Relaxed surfaces of Ca3InSn3 (P-1)

Miller indices refer to the conventional cell with roughly a = 6.5 Å, b = 4.8 Å, c = 15.1 Å, alpha = 88.1°, beta = 104.8°, gamma = 64.9°. A slab's termination, or an adsorbate's site, needn't be the most stable one. Unless it was free, the lattice is the bulk crystal's, which may come from another functional.

A (10-1) slab (12 Ca, 4 In and 12 Sn atoms), relaxed in r2SCAN+rVV10:
28
Lattice="4.7946 0 0 1.9713 14.4529 0 0 0 25.0476" pbc="T T F"
Sn 4.627 6.467 7.602
Ca 2.08 8.92 7.664
Ca 2.023 13.361 8.127
Ca 4.784 3.267 8.414
Sn 4.436 11.16 8.369
Sn 2.422 1.064 8.669
In 2.273 5.733 9.2
In 4.494 8.591 9.796
Sn 4.439 13.203 10.509
Sn 2.405 3.17 10.797
Ca 2.068 11.006 10.958
Ca 4.841 0.937 11.252
Sn 2.108 7.861 11.303
Ca 4.768 5.31 11.541
Ca 4.578 8.579 13.506
Sn 2.443 6.028 13.745
Ca 4.504 12.952 13.795
Ca 2.483 2.883 14.09
Sn 2.146 10.718 14.25
Sn 0.112 0.685 14.539
In 4.852 5.297 15.252
In 2.278 8.155 15.848
Sn 2.129 12.824 16.378
Ca 4.562 10.621 16.634
Sn 4.91 2.728 16.678
Ca 2.528 0.528 16.921
Ca 2.471 4.969 17.383
Sn 4.718 7.422 17.445

A (001) slab (6 Ca, 2 In and 6 Sn atoms), relaxed in r2SCAN+rVV10:
14
Lattice="4.7946 0 0 -2.2148 5.8752 0 0 0 27.8817" pbc="T T F"
Sn 2.554 3.857 7.381
Ca 0.038 1.545 8.363
In 0.164 4.934 8.479
Sn 2.414 1.004 10.67
Ca 2.553 4.268 10.763
Ca 0.028 1.575 12.816
Sn 0.166 4.907 12.867
Sn 2.414 0.968 15.015
Ca 2.552 4.3 15.066
Ca 0.027 1.607 17.118
Sn 0.166 4.871 17.212
In 2.415 0.941 19.403
Ca 2.542 4.33 19.519
Sn 0.026 2.018 20.501

A (113) slab (24 Ca, 8 In and 24 Sn atoms), relaxed in r2SCAN+rVV10 with the first 26 atoms held:
56
Lattice="6.2788 0 0 0.7893 20.6499 0 0 0 26.4694" pbc="T T F"
Sn 3.454 5.321 11.135
In 4.943 11.698 11.18
Sn 2.576 19.746 11.188
Ca 3.166 2.042 11.304
Ca 4.864 8.249 11.269
Ca 2.256 16.486 11.358
Ca 0.217 4.395 12.04
Ca 1.915 10.601 11.986
Ca 5.586 18.838 12.075
Sn 6.208 1.116 12.209
Sn 1.596 7.341 12.156
In 5.508 15.389 12.164
Sn 3.27 13.57 12.708
Sn 5.49 10.298 13.761
Sn 1.762 2.102 14.261
In 3.251 8.48 14.306
Sn 0.885 16.527 14.313
Ca 3.173 5.03 14.394
Ca 2.264 19.473 14.43
Ca 0.565 13.267 14.483
Ca 6.503 7.383 15.111
Ca 4.804 1.177 15.165
Ca 3.895 15.62 15.201
Sn 6.183 4.123 15.282
In 3.817 12.17 15.289
Sn 5.306 18.548 15.334
Sn 2.771 16.741 7.776
Sn 3.448 2.159 8.052
Sn 5.23 8.315 8.073
In 6.829 14.751 8.099
Ca 4.048 19.659 8.245
Ca 4.928 5.109 8.258
Ca 6.691 11.259 8.307
Ca 3.719 13.803 8.843
Ca 0.242 1.416 8.914
Ca 2.017 7.607 8.876
Sn 3.512 10.506 8.899
In 0.903 18.773 8.882
Sn 1.764 4.284 9.019
Sn 5.117 16.719 9.565
Sn 0.942 13.448 10.802
Sn 1.539 10.421 15.668
Sn 3.642 7.149 16.904
Sn 6.995 19.584 17.45
Ca 1.449 1.802 17.555
In 1.577 5.095 17.587
Ca 5.041 10.065 17.626
Sn 5.248 13.363 17.57
Ca 6.742 16.262 17.593
Ca 4.712 4.209 18.224
Ca 2.068 12.61 18.162
Ca 3.831 18.759 18.211
Sn 4.522 1.059 18.417
In 1.93 9.117 18.37
Sn 3.529 15.554 18.396
Sn 5.988 7.128 18.693

A (01-3) slab (24 Ca, 8 In and 24 Sn atoms), relaxed in r2SCAN+rVV10 with the first 28 atoms held:
56
Lattice="6.4167 0 0 1.7726 20.9263 0 0 0 25.6281" pbc="T T F"
Sn 6.079 17.127 10.528
Sn 3.883 10.466 10.743
Sn 1.984 4.318 10.843
Ca 4.321 13.693 10.839
Ca 2.39 7.565 10.938
Ca 0.451 1.42 11.041
In 2.013 18.907 11.006
Ca 7.26 11.332 11.569
In 7.47 14.772 11.604
Ca 5.321 5.188 11.672
Sn 5.727 8.434 11.767
Ca 5.163 19.986 11.771
Sn 3.828 2.287 11.867
Sn 3.404 16.552 12.082
Sn 8.007 20.315 13.546
Sn 5.811 13.654 13.761
Sn 3.911 7.506 13.861
Ca 6.248 16.881 13.857
In 2.168 1.168 14.024
Ca 4.318 10.753 13.956
Ca 2.379 4.608 14.059
Ca 2.771 14.52 14.587
In 2.981 17.96 14.622
Ca 0.832 8.376 14.69
Ca 5.318 2.247 14.789
Sn 1.238 11.623 14.785
Sn 5.756 5.475 14.885
Sn 5.332 19.74 15.1
Sn 3.855 13.703 7.459
Sn 2.041 7.45 7.701
Ca 2.421 10.628 7.801
In 6.177 15.745 7.822
Sn 6.444 1.283 7.861
Ca 0.467 4.483 7.977
Ca 6.636 19.284 8.1
In 5.6 11.432 8.377
Ca 5.331 8.144 8.5
Ca 3.327 1.956 8.614
Sn 3.694 5.291 8.674
Sn 3.494 19.991 8.711
Ca 2.986 16.637 8.752
Sn 1.34 13.485 9.027
Sn 1.882 2.456 16.601
Sn 1.501 16.875 16.917
Ca 2.008 20.23 16.876
Sn 5.945 10.649 16.954
Ca 6.312 13.985 17.014
Ca 4.307 7.796 17.128
In 4.038 4.509 17.251
Ca 4.775 17.583 17.528
Ca 2.754 11.458 17.651
In 3.461 0.196 17.807
Ca 0.8 5.312 17.827
Sn 3.194 14.658 17.767
Sn 1.181 8.491 17.927
Sn 5.783 2.237 18.17

A (014) slab (24 Ca, 8 In and 24 Sn atoms), relaxed in r2SCAN+rVV10:
56
Lattice="6.4167 0 0 1.1122 21.1716 0 0 0 25.7703" pbc="T T F"
In 5.377 18.817 7.731
Sn 2.745 3.68 7.83
Ca 2.976 0.571 7.963
Sn 1.043 9.871 8.025
Ca 1.254 6.635 8.165
Sn 3.168 14.71 8.151
Ca 5.981 12.727 8.441
Ca 2.405 17.824 8.416
Ca 5.995 2.924 8.585
Sn 5.798 16.103 8.567
Sn 7.384 20.764 8.624
Sn 4.454 5.77 8.839
Ca 4.27 9.051 8.841
In 2.587 12.014 9.344
In 1.504 15.524 10.49
Sn 4.581 0.523 10.845
Sn 2.704 6.659 11.041
Ca 3.051 3.475 11.066
Ca 6.085 18.478 11.06
Sn 4.814 11.306 11.159
Ca 1.233 9.624 11.275
Ca 4.559 14.757 11.454
Ca 2.552 20.887 11.608
Sn 0.967 13.002 11.74
Ca 6.005 5.858 11.791
Sn 2.972 17.695 11.767
Sn 6.323 2.617 11.854
In 4.228 8.749 12.377
In 3.3 12.422 13.394
Sn 1.206 18.555 13.916
Sn 4.557 3.477 14.003
Sn 6.562 8.17 14.03
Ca 1.524 15.314 13.979
Ca 4.977 0.285 14.163
Ca 2.97 6.415 14.316
Ca 6.296 11.548 14.495
Sn 2.715 9.865 14.611
Ca 1.444 2.694 14.71
Sn 4.824 14.513 14.729
Ca 4.478 17.697 14.704
Sn 2.948 20.649 14.925
In 6.025 5.648 15.28
In 4.942 9.158 16.426
Ca 3.259 12.12 16.93
Sn 3.074 15.401 16.932
Sn 0.145 0.407 17.146
Sn 1.731 5.069 17.203
Ca 1.533 18.248 17.185
Ca 1.548 8.445 17.329
Ca 5.124 3.348 17.354
Sn 4.361 6.462 17.619
Ca 6.275 14.536 17.606
Sn 6.485 11.3 17.746
Ca 4.553 20.601 17.807
Sn 4.784 17.492 17.94
In 2.152 2.355 18.039

A (11-4) slab (24 Ca, 8 In and 24 Sn atoms), relaxed in r2SCAN+rVV10:
56
Lattice="6.2788 0 0 1.5082 21.9594 0 0 0 25.9549" pbc="T T F"
In 3.282 12.395 7.631
Sn 4.617 6.264 7.986
Ca 4.472 9.417 8.029
Sn 5.437 16.867 8.275
Sn 7.577 21.871 8.309
Ca 6.011 3.249 8.393
Ca 6.182 13.557 8.407
Sn 3.065 15.086 8.646
Ca 2.767 18.968 8.614
Ca 1.459 7.092 8.749
Sn 1.259 10.507 8.706
Sn 2.906 4.179 9.037
Ca 2.983 0.808 9.095
In 6.031 19.694 9.602
In 7.199 15.811 10.463
Sn 2.937 9.54 10.921
Ca 2.662 12.796 11.045
Ca 4.388 6.56 11.22
Sn 4.599 3.335 11.293
Ca 6.05 0.401 11.519
Ca 4.23 16.633 11.455
Sn 3.88 20.473 11.464
Sn 1.529 18.399 11.617
Ca 6.033 10.44 11.715
Sn 5.718 13.658 11.771
Ca 1.435 4.221 12.019
Sn 1.19 7.498 12.019
In 3.043 1.197 12.55
In 5.645 19.141 13.405
Sn 1.22 12.839 13.935
Ca 7.254 16.117 13.936
Sn 2.971 6.679 14.184
Ca 2.656 9.897 14.24
Sn 0.881 1.939 14.338
Ca 2.639 19.936 14.436
Ca 4.459 3.705 14.5
Sn 6.317 21.824 14.491
Ca 4.301 13.777 14.735
Sn 4.09 17.002 14.662
Ca 6.027 7.542 14.91
Sn 5.752 10.797 15.034
In 1.49 4.526 15.492
In 2.658 0.644 16.353
Sn 5.783 16.158 16.918
Ca 5.706 19.529 16.86
Sn 1.152 9.83 17.249
Ca 0.951 13.246 17.206
Ca 5.922 1.369 17.341
Sn 5.624 5.252 17.309
Ca 2.506 6.781 17.548
Ca 2.678 17.089 17.562
Sn 2.62 20.426 17.646
Sn 3.252 3.47 17.68
Ca 4.217 10.921 17.926
Sn 4.072 14.073 17.969
In 5.406 7.943 18.324

A (101) slab (18 Ca, 6 In and 18 Sn atoms), relaxed in r2SCAN+rVV10:
42
Lattice="4.7946 0 0 2.3363 17.7295 0 0 0 30.9046" pbc="T T F"
Ca 4.984 1.652 7.946
Ca 4.972 5.267 8.971
Sn 2.59 0.204 9.406
Sn 2.581 3.219 9.373
Sn 2.57 7.263 9.705
In 2.547 10.288 9.721
Ca 2.532 15.988 10.307
Ca 4.984 1.843 11.411
In 4.966 7.528 11.376
Sn 4.944 10.447 11.631
Sn 4.934 14.603 11.947
Ca 2.574 5.079 12.208
Sn 4.929 17.499 12.291
Ca 2.539 12.463 12.454
Ca 2.561 8.733 13.335
Sn 4.976 3.736 14.021
Ca 2.535 16.082 13.996
Sn 4.965 6.653 14.207
Sn 4.95 10.752 14.549
In 4.941 13.655 14.686
Ca 2.585 1.626 14.937
Ca 2.574 5.242 15.967
In 2.555 10.942 16.218
Sn 2.546 13.845 16.356
Sn 0.195 0.215 16.697
Sn 4.979 3.132 16.883
Ca 4.961 8.515 16.909
Ca 4.935 15.865 17.569
Ca 4.957 12.134 18.451
Sn 2.567 7.098 18.613
Ca 2.586 1.789 18.696
Sn 2.562 9.994 18.958
Sn 2.551 14.15 19.274
Ca 4.97 5.024 19.494
In 2.53 17.069 19.529
Ca 4.964 8.609 20.598
In 4.949 14.309 21.183
Sn 4.926 17.334 21.2
Sn 2.579 3.649 21.531
Sn 2.57 6.663 21.498
Ca 4.982 1.601 21.934
Ca 4.971 5.216 22.958

A (101) slab (30 Ca, 10 In and 30 Sn atoms), relaxed in r2SCAN+rVV10:
70
Lattice="4.7946 0 0 2.3363 17.7295 0 0 0 40.4392" pbc="T T F"
Ca 0.381 1.705 7.925
Ca 5.168 5.294 9.02
Sn 2.782 0.24 9.353
Sn 2.775 3.248 9.386
Sn 2.767 7.283 9.776
In 2.742 10.277 9.796
Ca 2.725 16.018 10.231
Ca 0.382 1.868 11.416
In 5.163 7.519 11.458
Sn 5.139 10.437 11.704
Sn 5.127 14.608 11.836
Sn 5.121 17.498 12.235
Ca 2.77 5.092 12.268
Ca 2.736 12.49 12.383
Ca 2.756 8.734 13.422
Ca 2.727 16.06 13.937
Sn 5.17 3.761 14.055
Sn 5.16 6.667 14.303
Sn 5.148 10.735 14.626
In 5.129 13.627 14.575
Ca 2.777 1.662 14.873
Ca 2.768 5.268 16.071
In 2.751 10.905 16.298
Sn 2.732 13.835 16.291
Sn 0.383 0.245 16.548
Sn 5.171 3.152 16.918
Ca 5.155 8.512 17.035
Ca 5.123 15.88 17.383
Ca 5.146 12.159 18.279
Ca 2.777 1.779 18.679
Sn 2.761 7.155 18.786
Sn 2.754 10.067 19.103
Sn 2.741 14.176 19.366
In 2.723 17.115 19.35
Ca 5.164 5.059 19.593
Ca 5.156 8.676 20.846
In 5.138 14.35 21.089
Sn 5.12 17.289 21.073
Sn 2.77 3.668 21.336
Sn 2.763 6.58 21.653
Ca 2.747 11.957 21.76
Ca 0.379 1.576 22.16
Ca 2.738 15.585 23.057
Ca 5.165 5.223 23.404
Sn 5.148 10.583 23.521
Sn 5.142 13.491 23.891
In 2.774 2.831 24.141
Sn 5.129 17.629 24.149
Ca 2.757 8.467 24.369
Ca 2.748 12.074 25.566
Sn 5.171 3 25.813
In 0.395 0.108 25.864
Sn 5.159 7.069 26.137
Sn 5.149 9.974 26.384
Ca 5.134 15.405 26.502
Ca 2.769 5.001 27.017
Ca 2.789 1.245 28.056
Ca 2.755 8.643 28.171
Sn 2.74 13.967 28.204
Sn 2.734 16.857 28.604
Sn 5.181 3.298 28.735
In 5.157 6.217 28.982
Ca 5.142 11.868 29.024
Ca 5.136 15.446 30.208
In 2.783 3.458 30.644
Sn 2.758 6.452 30.663
Sn 2.75 10.488 31.053
Sn 2.743 13.496 31.087
Ca 5.151 8.441 31.419
Ca 5.143 12.031 32.515

A (-111) slab (24 Ca, 8 In and 24 Sn atoms), relaxed in r2SCAN+rVV10:
56
Lattice="9.4287 0 0 3.0732 14.4018 0 0 0 25.6645" pbc="T T F"
In 8.323 5.601 7.119
Sn 8.04 0.952 7.568
Sn 1.879 6.182 7.687
Sn 10.908 10.948 7.831
Ca 5.048 5.432 7.874
Ca 4.902 1.094 8.301
Ca 7.73 11.059 8.332
Ca 0.918 3.141 8.487
Sn 6.952 7.938 8.614
Ca 3.813 13.206 8.744
Ca 3.819 8.929 8.835
Sn 7.078 3.319 9.033
In 9.871 8.455 8.958
Sn 9.962 13.282 9.315
In 2.6 5.662 10.449
Sn 2.533 1.122 10.452
Sn 5.521 11.222 10.613
Ca 8.6 5.562 10.772
Sn 5.425 6.667 10.91
Ca 8.431 1.196 11.08
Ca 11.357 11.194 11.296
Ca 4.906 3.333 11.486
Ca 7.78 13.377 11.7
Sn 10.867 8.014 11.802
Ca 7.719 9.059 11.836
Sn 1.382 3.405 11.9
Sn 4.309 13.434 12.098
In 4.229 9.03 12.151
In 6.345 5.652 13.513
Sn 6.264 1.247 13.566
Ca 2.854 5.622 13.828
Sn 9.191 11.277 13.765
Sn 9.135 6.667 13.862
Ca 2.793 1.305 13.964
Ca 5.667 11.348 14.179
Ca 8.645 3.487 14.368
Ca 11.57 13.486 14.585
Sn 5.148 8.014 14.754
Ca 1.973 9.119 14.892
Sn 5.052 3.459 15.052
In 7.974 9.02 15.215
Sn 8.04 13.559 15.212
Sn 0.612 1.399 16.349
Sn 3.495 11.362 16.632
In 10.131 6.227 16.706
Ca 6.754 5.753 16.83
Ca 6.761 1.475 16.92
Sn 3.621 6.743 17.05
Ca 9.655 11.541 17.177
Ca 2.843 3.622 17.332
Ca 5.671 13.587 17.363
Sn 9.094 3.733 17.833
Ca 5.526 9.249 17.791
Sn 8.694 8.5 17.977
Sn 11.962 13.729 18.097
In 2.25 9.081 18.545

A (21-3) slab (24 Ca, 8 In and 24 Sn atoms), relaxed in r2SCAN+rVV10:
56
Lattice="9.146 0 0 4.1995 15.5709 0 0 0 26.2461" pbc="T T F"
In 9.044 8.672 7.736
Ca 6.916 11.199 7.698
Ca 3.163 9.082 7.839
Sn 6.231 7.976 7.884
Sn 10.074 11.346 8.02
Sn 5.409 13.86 8.623
Ca 8.305 0.673 8.906
Sn 10.636 6.666 9.18
Sn 2.344 0.874 9.26
Ca 8.657 14.001 9.278
Sn 6.814 3.406 9.668
Ca 4.548 5.773 9.838
In 7.804 6.175 9.797
Ca 0.981 3.579 10.167
In 5.539 9.552 10.33
Ca 12.282 12.178 10.312
Ca 8.802 10.03 10.798
Sn 6.488 12.296 10.914
Sn 2.729 8.85 11.033
Ca 4.5 1.764 11.482
Sn 10.915 14.923 11.476
Ca 5.184 15.067 11.923
Sn 7.886 1.956 12.021
Sn 6.878 7.754 12.185
Sn 3.042 4.49 12.526
Ca 9.936 6.901 12.728
Ca 6.473 4.677 12.965
In 4.133 7.162 12.975
In 11.01 10.765 13.271
Ca 8.669 13.25 13.282
Ca 5.206 11.026 13.518
Sn 12.1 13.438 13.72
Sn 8.265 10.173 14.061
Sn 3.057 0.401 14.225
Ca 0.813 2.861 14.323
Ca 6.443 0.593 14.764
Sn 4.228 3.004 14.771
Sn 3.268 9.078 15.213
Sn 8.654 5.631 15.332
Ca 6.34 7.898 15.449
Ca 2.861 5.75 15.934
In 9.603 8.375 15.916
Ca 5.015 14.349 16.079
In 7.338 11.752 16.449
Ca 10.595 12.155 16.408
Sn 8.329 14.522 16.579
Sn 8.599 1.483 16.986
Ca 6.485 3.926 16.968
Sn 4.507 11.262 17.066
Ca 2.638 1.684 17.34
Sn 9.733 4.068 17.623
Sn 5.069 6.582 18.226
Ca 2.833 8.846 18.407
Sn 8.912 9.952 18.362
Ca 8.226 6.728 18.548
In 6.099 9.256 18.51

A (210) slab (24 Ca, 8 In and 24 Sn atoms), relaxed in r2SCAN+rVV10:
56
Lattice="9.146 0 0 -3.069 14.7558 0 0 0 27.1396" pbc="T T F"
Sn 1.287 3.703 7.796
In 3.663 9.19 8.165
Ca 8.311 1.414 8.416
Ca 4.446 3.523 8.464
Sn 0.773 8.508 8.656
Sn 2.305 1.221 8.875
Ca 6.837 9.249 8.956
Sn 5.102 6.587 9.135
Ca -0.981 5.6 9.178
In 2.277 6.013 9.307
Sn 3.716 13.64 9.606
Ca 1.527 11.322 10.111
Ca -2.184 13.476 10.214
Sn 4.815 11.064 10.515
Sn 6.715 3.021 10.68
Ca 4.486 0.677 11.169
Ca 1.02 2.912 11.276
In 0.057 8.43 11.494
Sn 7.898 0.585 11.735
Sn 6.4 7.51 11.75
Ca 3.334 8.507 11.792
Ca 4.455 4.887 12.257
Sn 1.386 5.897 12.271
In 7.776 5.049 12.529
Sn -0.065 12.857 12.558
Ca 6.844 10.517 12.985
Ca 3.382 12.711 12.969
Sn 1.125 10.365 13.429
Sn 3.075 2.335 13.711
Ca 6.502 2.184 14.154
Ca -2.252 14.745 14.171
In 5.569 7.652 14.61
Sn 1.196 14.599 14.582
Sn 2.813 6.803 14.869
Ca -0.256 7.813 14.882
Ca 0.865 4.194 15.347
Sn 6.945 5.19 15.39
Sn 5.447 12.116 15.405
In 4.143 4.271 15.646
Ca 3.18 9.789 15.864
Ca -0.287 12.024 15.97
Sn 6.631 9.679 16.459
Sn 8.53 1.637 16.625
Ca 3.315 13.98 16.925
Ca 2.672 1.379 17.029
Sn -2.586 13.816 17.534
In 1.922 6.687 17.833
Sn -0.903 6.113 18.004
Ca 5.18 7.1 17.962
Ca 6.508 3.451 18.184
Sn 1.894 11.48 18.265
Sn 3.427 4.193 18.483
Ca -0.247 9.177 18.675
Ca 5.034 11.286 18.724
In 0.537 3.511 18.975
Sn 2.913 8.998 19.343

A (11-2) slab (18 Ca, 6 In and 18 Sn atoms), relaxed in r2SCAN+rVV10:
42
Lattice="6.2788 0 0 -1.3881 16.2786 0 0 0 28.7745" pbc="T T F"
Ca 1.651 10.241 7.679
Sn 0.11 12.866 8.443
In 4.83 10.322 8.478
Ca 3.293 13.272 9.42
Ca 0.02 15.76 9.707
Sn 0.445 8.34 9.893
Sn -0.016 2.292 10.419
Sn 4.539 0.018 10.672
Sn 2.766 10.186 10.689
Ca -0.153 5.324 11.274
Ca 3.1 2.775 11.368
Ca -0.051 11.717 11.43
In 4.553 8.266 11.873
Sn 2.961 5.86 12.324
Sn 4.809 14.604 12.386
In 3.233 12.148 12.828
Ca 1.506 8.633 13.241
Ca 1.644 15.274 13.457
Ca 6.038 1.382 13.569
Sn 5.077 10.219 14.095
Sn 4.626 4.276 14.155
Sn 2.857 2.022 14.619
Sn 1.018 12.358 14.68
Ca 1.446 4.916 15.205
Ca 4.452 7.304 15.318
Ca 4.589 13.944 15.533
In 2.862 10.429 15.946
Sn 1.287 7.973 16.389
Sn 4.523 0.438 16.451
In 1.543 14.312 16.902
Ca -0.132 10.86 17.344
Ca 4.383 3.524 17.406
Ca 1.358 0.975 17.5
Sn 2.945 6.28 18.103
Sn 3.33 12.391 18.086
Sn 1.221 4.006 18.355
Sn -0.628 14.237 18.882
Ca -0.203 6.817 19.067
Ca 2.803 9.305 19.354
Sn -0.293 9.711 20.331
In 1.266 12.255 20.297
Ca 4.445 12.336 21.095

A (21-1) slab (24 Ca, 8 In and 24 Sn atoms), relaxed in r2SCAN+rVV10:
56
Lattice="9.146 0 0 2.4025 14.3875 0 0 0 25.8182" pbc="T T F"
In 3.69 8.904 7.149
Sn 3.719 13.51 7.579
Sn 9.963 8.241 7.732
Sn 1.38 3.482 7.765
Ca 6.889 9.138 7.905
Ca 4.54 3.414 8.288
Ca 6.859 13.451 8.301
Sn 5.146 6.547 8.527
Ca 10.659 11.312 8.547
Ca 8.292 1.246 8.749
Ca 8.193 5.529 8.776
In 2.331 5.971 8.928
Sn 4.764 11.187 9.06
Sn 2.385 1.222 9.318
In 9.208 8.796 10.507
Sn 9.094 13.34 10.543
Sn 6.654 3.264 10.645
Ca 3.358 8.925 10.829
Sn 6.447 7.842 10.938
Ca 3.381 13.299 11.127
Ca 0.977 3.321 11.292
Ca 6.846 11.136 11.556
Ca 4.489 1.107 11.761
Sn 1.356 6.468 11.78
Ca 4.429 5.422 11.88
Sn 10.296 11.085 11.999
Sn 7.896 1.09 12.161
In 7.773 5.537 12.172
In 5.573 8.764 13.647
Sn 5.45 13.211 13.657
Sn 3.05 3.216 13.819
Ca 8.916 8.879 13.938
Sn 2.844 7.833 14.038
Ca 8.856 13.194 14.057
Ca 6.499 3.165 14.262
Ca 3.223 10.979 14.526
Ca 0.819 1.002 14.692
Sn 6.898 6.459 14.88
Ca 9.987 5.376 14.989
Sn 6.692 11.036 15.173
Sn 4.251 0.961 15.275
In 4.138 5.505 15.311
Sn 10.961 13.079 16.5
Sn 8.582 3.114 16.758
In 1.868 8.329 16.89
Ca 5.152 8.772 17.042
Ca 5.054 13.055 17.069
Ca 2.686 2.989 17.271
Sn 8.2 7.754 17.291
Ca 6.487 0.85 17.518
Ca 8.805 10.887 17.53
Ca 6.456 5.163 17.914
Sn 3.383 6.059 18.087
Sn 2.82 10.819 18.054
Sn 0.481 0.79 18.239
In 9.656 5.397 18.67

A (212) slab (30 Ca, 10 In and 30 Sn atoms), relaxed in r2SCAN+rVV10 with the first 16 atoms held:
70
Lattice="9.146 0 0 4.2801 17.208 0 0 0 26.6423" pbc="T T F"
Ca 8.943 13.732 11.408
Ca 6.361 8.546 12.66
Ca 2.678 3.274 12.883
In 9.66 8.531 13.021
Sn 4.877 5.66 13.14
Ca 12.428 15.204 13.089
Sn 3.29 9.466 13.193
Sn 6.133 3.018 13.265
Sn 1.216 0.362 13.377
Sn 8.339 11.122 13.449
Sn 6.752 14.928 13.503
Ca 8.347 5.384 13.553
In 11.115 12.057 13.621
Ca 4.671 0.106 13.76
Ca 5.269 12.042 13.983
Ca 2.686 6.856 15.235
Ca 4.502 11.9 7.79
Ca 10.227 6.485 7.925
In 7.857 11.813 7.896
Sn 3.255 8.866 7.971
Ca 6.517 1.294 8.075
Sn 4.263 6.154 8.239
Sn 10.582 12.956 8.199
Sn 6.495 14.505 8.212
In 9.241 15.599 8.216
Sn 8.669 3.66 8.275
Sn 0.574 0.966 8.383
Ca 6.417 8.616 8.62
Ca 2.786 3.345 8.771
Ca 12.575 15.431 8.797
Ca 10.013 10.161 9.82
Ca 6.373 4.931 10.265
In 4.123 10.188 10.505
Ca 6.967 16.901 10.46
Sn 8.601 7.316 10.605
Sn 6.913 11.119 10.736
Sn 4.936 2.021 10.82
Sn 9.765 4.652 10.782
Sn 12.005 12.814 10.844
Sn 10.359 16.558 10.902
In 5.665 13.767 10.96
Ca 2.902 7.019 11.051
Ca 8.325 1.743 11.242
Ca 8.17 1.637 15.4
Ca 8.727 13.569 15.592
Sn 1.271 4.03 15.74
In 5.964 6.821 15.683
Sn 2.413 1.359 15.822
Sn 8.77 7.774 15.799
Sn 4.716 9.469 15.906
Sn 11.01 15.936 15.861
Sn 12.174 13.272 16.037
In 7.506 10.4 16.137
Ca 4.662 3.687 16.182
Ca 5.256 15.657 16.377
Ca 10.762 10.427 16.822
Ca 8.2 5.157 17.845
Ca 4.563 0.035 17.871
Ca 5.212 11.972 18.022
Sn 6.775 2.414 18.259
In 2.388 4.989 18.427
Sn 5.134 6.083 18.431
Sn 10.194 7.632 18.443
Sn 7.366 14.434 18.403
Sn 12.106 16.928 18.368
Ca 0.832 2.086 18.567
In 3.772 8.775 18.746
Sn 8.374 11.722 18.672
Ca 10.548 14.103 18.717
Ca 7.127 8.688 18.852

A (1-12) slab (30 Ca, 10 In and 30 Sn atoms), relaxed in r2SCAN+rVV10 with the first 16 atoms held:
70
Lattice="9.4287 0 0 -4.5342 17.3153 0 0 0 25.956" pbc="T T F"
Ca 6.487 8.462 10.999
Ca 0.229 13.842 12.474
Ca 8.513 1.745 12.565
Ca 2.844 6.977 12.652
In -3.168 13.858 12.833
Sn -2.389 11.025 12.918
Sn 1.739 16.701 12.881
Sn 5 2.021 12.97
Sn 0.572 4.63 12.986
Sn 3.426 12.941 13.038
Sn -0.702 7.265 13.075
In 4.205 10.108 13.123
Ca -1.807 16.989 13.304
Ca 6.487 4.906 13.391
Ca 0.808 10.124 13.482
Ca 3.979 15.504 14.957
Ca 1.81 10.433 7.714
Ca 4.538 3.7 7.776
In -1.579 10.549 7.799
Ca -3.83 15.789 7.759
In 6.158 6.634 7.864
Sn -0.433 7.748 7.868
Sn 3.367 13.427 7.89
Sn 2.34 1.33 8.021
Sn 4.964 9.391 8.029
Sn 1.32 4.048 8.126
Sn 2.403 16.177 8.089
Ca 2.79 6.831 8.429
Ca 8.476 1.667 8.521
Ca 0.131 13.757 8.459
Ca 5.766 12.161 9.83
Ca 4.703 0.087 10.002
Ca -0.924 5.316 10.084
In 2.41 12.203 10.398
Sn -2.101 15.028 10.41
Sn 1.245 0.374 10.546
Sn 6.193 2.985 10.488
Sn 5.046 5.653 10.544
Sn 3.28 9.398 10.483
In 0.413 8.448 10.558
Sn -0.453 11.267 10.604
Ca 3.809 15.333 10.875
Ca 2.751 3.268 10.952
Ca 2.821 3.383 15.004
Ca 6.657 8.632 15.081
Sn 0.525 0.998 15.412
Sn 4.326 6.276 15.41
Sn 1.49 12.699 15.352
In 0.624 15.517 15.398
Sn -0.622 3.666 15.468
Sn 3.138 8.938 15.546
Sn -2.242 14.568 15.473
In -1.373 11.763 15.558
Ca 6.496 1.335 15.872
Ca 0.868 6.563 15.954
Ca 4.7 11.805 16.126
Ca 6.524 4.983 17.435
Ca 0.907 10.209 17.497
Ca -1.753 17.135 17.527
Sn 4.251 2.602 17.83
Sn 3.232 5.321 17.935
Sn -1.366 7.789 17.867
Sn 5.502 14.575 17.927
In 8.842 0.016 18.092
Sn -2.33 10.539 18.066
Sn 1.47 16.218 18.088
Ca 1.034 2.95 18.18
Ca 4.867 8.177 18.197
In 2.616 13.417 18.157
Ca -0.772 13.533 18.242
